Relaxed structures from a DFT study of these cases:
- Zn in place of one Pt atom 1.0 Å below the Si-terminated PtSi(011) surface; axes b < a < c
- Zn in place of one Pt atom 4.0 Å below the Si-terminated PtSi(011) surface; axes b < a < c

They can include metastable forms, forms that only their symmetry keeps from distorting, and reference structures, such as a clean host or a free molecule. Many lattices were held, and may come from another functional. Learned potentials proposed many of the starting structures, and made any amorphous part.

A slab (31 Pt, 32 Si and 1 Zn atoms), relaxed in rev-vdW-DF2 with the first 20 atoms held:
64
Lattice="8.9815 0 0 -1.863 8.7861 0 0 0 24.9" pbc="T T F"
Si 0.197 2.176 5.5
Si 5.962 3.749 5.5
Si 3.756 6.569 5.5
Si 0.54 8.143 5.5
Pt 2.426 1.629 6.359
Pt 6.959 1.682 6.359
Pt 5.985 6.022 6.359
Pt 1.537 6.075 6.359
Pt -0.69 4.241 6.709
Pt 3.758 4.189 6.709
Pt -1.664 8.582 6.709
Pt 2.869 8.634 6.709
Si 4.755 2.121 7.567
Si 1.539 3.695 7.567
Si -0.667 6.514 7.567
Si 5.098 8.088 7.567
Si 1.659 0.991 8.597
Si 7.425 2.565 8.597
Si 5.218 5.384 8.597
Si 2.002 6.958 8.597
Pt 3.857 0.476 9.499
Pt 8.393 0.523 9.524
Pt 2.987 4.915 9.542
Pt 7.417 4.874 9.497
Pt 5.213 3.032 9.836
Pt 0.723 3.077 9.77
Pt -0.221 7.429 9.789
Pt 4.293 7.487 9.791
Si 2.97 2.553 10.634
Si 0.753 5.349 10.639
Si 6.53 6.963 10.642
Si 6.181 0.957 10.733
Si -0.162 1.429 11.738
Si 6.585 4.243 11.716
Si 1.199 8.649 11.719
Si 3.423 5.833 11.758
Pt -0.168 3.733 12.503
Pt 4.421 3.736 12.64
Pt -1.012 8.15 12.552
Pt 3.395 8.15 12.586
Pt 2.135 1.923 12.828
Pt 1.208 6.286 12.847
Pt 5.699 6.351 12.808
Pt 6.7 1.837 13.039
Si 4.405 1.461 13.748
Si 2.096 4.167 13.699
Si -1.037 5.853 13.698
Si 5.775 8.555 13.965
Si 7.899 3.208 14.822
Si 1.032 0.366 14.897
Si 4.706 4.65 14.929
Si 2.419 7.538 14.882
Pt 4.674 7.056 15.544
Pt 1.13 2.676 15.599
Pt 0.174 7.026 15.613
Pt 5.732 2.537 15.743
Pt 3.357 0.883 15.781
Pt 2.446 5.189 15.792
Pt 6.931 5.263 15.775
Si 6.794 7.717 16.538
Si 5.606 0.26 16.72
Zn 8.052 1.371 16.74
Si 3.416 3.127 16.828
Si 0.184 4.745 16.757

A slab (31 Pt, 32 Si and 1 Zn atoms), relaxed in rev-vdW-DF2 with the first 20 atoms held:
64
Lattice="8.9815 0 0 -1.863 8.7861 0 0 0 24.9" pbc="T T F"
Si 0.197 2.176 5.5
Si 5.962 3.749 5.5
Si 3.756 6.569 5.5
Si 0.54 8.143 5.5
Pt 2.426 1.629 6.359
Pt 6.959 1.682 6.359
Pt 5.985 6.022 6.359
Pt 1.537 6.075 6.359
Pt -0.69 4.241 6.709
Pt 3.758 4.189 6.709
Pt -1.664 8.582 6.709
Pt 2.869 8.634 6.709
Si 4.755 2.121 7.567
Si 1.539 3.695 7.567
Si -0.667 6.514 7.567
Si 5.098 8.088 7.567
Si 1.659 0.991 8.597
Si 7.425 2.565 8.597
Si 5.218 5.384 8.597
Si 2.002 6.958 8.597
Pt 3.876 0.446 9.528
Pt 8.373 0.512 9.478
Pt 7.429 4.846 9.491
Pt 2.96 4.909 9.471
Pt 0.724 3.061 9.81
Pt 5.182 3.058 9.809
Pt -0.239 7.435 9.789
Pt 4.309 7.433 9.877
Si 6.156 0.949 10.624
Si 2.97 2.549 10.64
Si 0.735 5.34 10.617
Si 6.561 6.931 10.692
Si -0.163 1.456 11.701
Si 6.608 4.31 11.741
Si 3.329 5.83 11.685
Si 1.206 8.636 11.754
Pt -0.139 3.709 12.619
Pt -1.113 8.168 12.601
Pt 4.375 3.87 12.66
Pt 3.459 8.063 12.7
Pt 2.179 1.91 12.832
Pt 6.581 1.934 12.786
Pt 1.18 6.312 12.8
Zn 5.567 6.268 12.999
Si 4.406 1.479 13.75
Si 2.084 4.185 13.749
Si -1.018 5.874 13.715
Si 5.684 8.659 13.723
Si 1.192 0.331 14.911
Si 7.958 3.14 14.918
Si 4.699 4.677 15.027
Si 2.522 7.528 14.959
Pt 5.697 2.586 15.646
Pt 1.249 2.658 15.634
Pt 0.255 6.986 15.626
Pt 4.829 7.06 15.555
Pt 3.445 0.849 15.831
Pt 7.923 0.835 15.845
Pt 6.995 5.245 15.79
Pt 2.464 5.22 15.859
Si 5.691 0.323 16.797
Si 3.446 3.118 16.84
Si 0.225 4.703 16.804
Si 7.04 7.533 16.79
